Relaxed structures from a DFT study of these cases:
- S in place of one Si atom 0.6 Å below the Ni-terminated δ-Ni2Si(100) surface; axes b < a < c
- S in place of one Si atom 3.1 Å below the Ni-terminated δ-Ni2Si(100) surface; axes b < a < c
- S in place of one Si atom 3.5 Å below the Ni-terminated δ-Ni2Si(100) surface; axes b < a < c

They can include metastable forms, forms that only their symmetry keeps from distorting, and reference structures, such as a clean host or a free molecule. Many lattices were held, and may come from another functional. Learned potentials proposed many of the starting structures, and made any amorphous part.

A slab (40 Ni, 1 S and 19 Si atoms), relaxed in rev-vdW-DF2 with the first 24 atoms held:
60
Lattice="7.9554 0 0 -3.4654 6.5672 0 0 0 25.6" pbc="T T F"
Ni 0.833 1.489 5.5
Ni -0.9 4.773 5.5
Ni 3.056 2.662 6.145
Ni 1.323 5.945 6.145
Si 6.811 0.446 6.372
Si 5.078 3.729 6.372
Si 2.833 0.446 6.732
Si 1.101 3.729 6.732
Ni -0.922 2.662 6.958
Ni -2.655 5.945 6.958
Ni 4.811 1.489 7.603
Ni 3.078 4.773 7.603
Ni 1.412 1.794 8.006
Ni -0.321 5.078 8.006
Ni 7.145 0.622 8.652
Ni 5.412 3.905 8.652
Si 3.39 2.838 8.878
Si 1.657 6.122 8.878
Si -0.588 2.838 9.238
Si -2.321 6.122 9.238
Ni 3.167 0.622 9.464
Ni 1.434 3.905 9.464
Ni 5.39 1.794 10.109
Ni 3.657 5.078 10.109
Ni 0.819 1.481 10.53
Ni -0.907 4.769 10.532
Ni 3.056 2.662 11.144
Ni 1.318 5.943 11.133
Si 6.813 0.447 11.393
Si 5.084 3.733 11.37
Si 2.83 0.436 11.751
Si 1.091 3.731 11.75
Ni -0.915 2.668 12.03
Ni -2.645 5.948 12.03
Ni 4.807 1.466 12.577
Ni 3.057 4.782 12.577
Ni 1.407 1.792 13.006
Ni -0.34 5.067 13.051
Ni 5.414 3.907 13.617
Ni 7.157 0.628 13.659
Si 3.376 2.831 13.879
Si 1.699 6.144 13.945
Ni 3.142 0.58 14.443
Si -0.652 2.807 14.368
Ni 1.386 3.908 14.443
Si -2.383 6.087 14.369
Ni 5.277 1.824 15.012
Ni 3.618 4.969 15.012
Ni 0.977 1.565 15.457
Ni -0.998 4.721 15.713
Ni 3.051 2.659 16.132
Ni 1.256 5.91 16.145
Si 2.735 0.425 16.749
Si 1.028 3.66 16.749
Si 5.035 3.706 16.711
Ni -0.932 2.367 16.765
Ni -2.903 6.104 16.766
Ni 4.771 1.436 17.387
Ni 3.011 4.77 17.387
S 6.611 0.34 17.72

A slab (40 Ni, 1 S and 19 Si atoms), relaxed in rev-vdW-DF2 with the first 24 atoms held:
60
Lattice="7.9554 0 0 -3.4654 6.5672 0 0 0 25.6" pbc="T T F"
Ni 0.833 1.489 5.5
Ni -0.9 4.773 5.5
Ni 3.056 2.662 6.145
Ni 1.323 5.945 6.145
Si 6.811 0.446 6.372
Si 5.078 3.729 6.372
Si 2.833 0.446 6.732
Si 1.101 3.729 6.732
Ni -0.922 2.662 6.958
Ni -2.655 5.945 6.958
Ni 4.811 1.489 7.603
Ni 3.078 4.773 7.603
Ni 1.412 1.794 8.006
Ni -0.321 5.078 8.006
Ni 7.145 0.622 8.652
Ni 5.412 3.905 8.652
Si 3.39 2.838 8.878
Si 1.657 6.122 8.878
Si -0.588 2.838 9.238
Si -2.321 6.122 9.238
Ni 3.167 0.622 9.464
Ni 1.434 3.905 9.464
Ni 5.39 1.794 10.109
Ni 3.657 5.078 10.109
Ni 0.8 1.458 10.545
Ni -0.944 4.763 10.545
Ni 3.049 2.653 11.122
Ni 1.311 5.945 11.122
Si 6.799 0.429 11.41
Si 5.057 3.729 11.411
Si 2.806 0.432 11.747
Si 1.068 3.713 11.701
Ni -0.948 2.649 12.044
Ni -2.654 5.946 12.126
Ni 4.761 1.463 12.597
Ni 3.014 4.739 12.593
Ni 1.392 1.868 13.004
Ni -0.272 5.023 13.004
Ni 7.14 0.597 13.667
Ni 5.388 3.917 13.668
Si 3.376 2.818 13.954
Si 1.631 6.124 13.953
Si -0.669 2.796 14.354
Ni 3.022 0.547 14.463
Ni 1.377 3.876 14.518
S -2.476 6.041 14.472
Ni 5.277 1.737 15.047
Ni 3.566 5.032 15.068
Ni 0.83 1.472 15.568
Ni -0.915 4.782 15.568
Ni 2.971 2.613 16.167
Ni 1.234 5.905 16.167
Ni -1.032 2.605 16.729
Si 1.002 3.679 16.815
Ni -2.761 5.89 16.811
Si 2.767 0.412 16.865
Si 6.651 0.362 16.99
Si 4.918 3.645 16.99
Ni 4.713 1.439 17.476
Ni 2.958 4.71 17.484

A slab (40 Ni, 1 S and 19 Si atoms), relaxed in rev-vdW-DF2 with the first 24 atoms held:
60
Lattice="7.9554 0 0 -3.4654 6.5672 0 0 0 25.6" pbc="T T F"
Ni 0.833 1.489 5.5
Ni -0.9 4.773 5.5
Ni 3.056 2.662 6.145
Ni 1.323 5.945 6.145
Si 6.811 0.446 6.372
Si 5.078 3.729 6.372
Si 2.833 0.446 6.732
Si 1.101 3.729 6.732
Ni -0.922 2.662 6.958
Ni -2.655 5.945 6.958
Ni 4.811 1.489 7.603
Ni 3.078 4.773 7.603
Ni 1.412 1.794 8.006
Ni -0.321 5.078 8.006
Ni 7.145 0.622 8.652
Ni 5.412 3.905 8.652
Si 3.39 2.838 8.878
Si 1.657 6.122 8.878
Si -0.588 2.838 9.238
Si -2.321 6.122 9.238
Ni 3.167 0.622 9.464
Ni 1.434 3.905 9.464
Ni 5.39 1.794 10.109
Ni 3.657 5.078 10.109
Ni 0.824 1.485 10.543
Ni -0.92 4.762 10.535
Ni 1.311 5.94 11.084
Ni 3.061 2.665 11.162
Si 6.807 0.444 11.397
Si 5.073 3.727 11.412
Si 2.839 0.432 11.748
Si 1.092 3.743 11.747
Ni -0.914 2.662 12.037
Ni -2.651 5.953 12.036
Ni 4.817 1.42 12.599
Ni 3.025 4.817 12.598
Ni 1.45 1.816 13.034
Ni -0.356 5.061 13.015
Ni 5.443 3.924 13.645
Ni 7.204 0.655 13.687
Si 3.415 2.854 13.878
S 1.854 6.229 14.246
Si -0.584 2.854 14.362
Si -2.308 6.12 14.362
Ni 3.235 0.558 14.476
Ni 1.419 4.001 14.476
Ni 5.363 1.878 15.067
Ni 3.709 5.014 15.066
Ni 1.009 1.586 15.509
Ni -0.865 4.794 15.654
Ni 3.099 2.688 16.106
Ni 1.319 5.947 16.316
Si 2.821 0.502 16.826
Ni -0.87 2.563 16.769
Si 1.137 3.693 16.827
Si 5.112 3.75 16.797
Ni -2.71 6.05 16.768
Si 6.697 0.389 17.292
Ni 4.78 1.566 17.49
Ni 3.121 4.71 17.49
